Relaxed surfaces of HfGe2 (Amm2)

Miller indices refer to the conventional cell with roughly a = 3.8 Å, b = 3.8 Å, c = 44.7 Å. A slab's termination, or an adsorbate's site, needn't be the most stable one. Unless it was free, the lattice is the bulk crystal's, which may come from another functional.

A (001) slab (12 Ge and 6 Hf atoms), relaxed in r2SCAN with the first 10 atoms held:
18
Lattice="3.784 0 0 0 3.8156 0 0 0 34.9021" pbc="T T F"
Ge 0 1.908 12.093
Hf 1.892 0 12.761
Ge 0 0 14.921
Ge 1.892 1.908 14.93
Hf 0 1.908 17.072
Ge 1.892 0 17.794
Ge 0 0 19.603
Hf 1.892 1.908 20.087
Hf 0 0 22.308
Ge 1.892 1.908 22.781
Ge 1.892 0 7.401
Ge 0 1.908 7.452
Hf 0 0 9.784
Ge 1.892 1.908 10.16
Ge 0 1.908 24.747
Hf 1.892 0 25.117
Ge 0 0 27.461
Ge 1.892 1.908 27.498
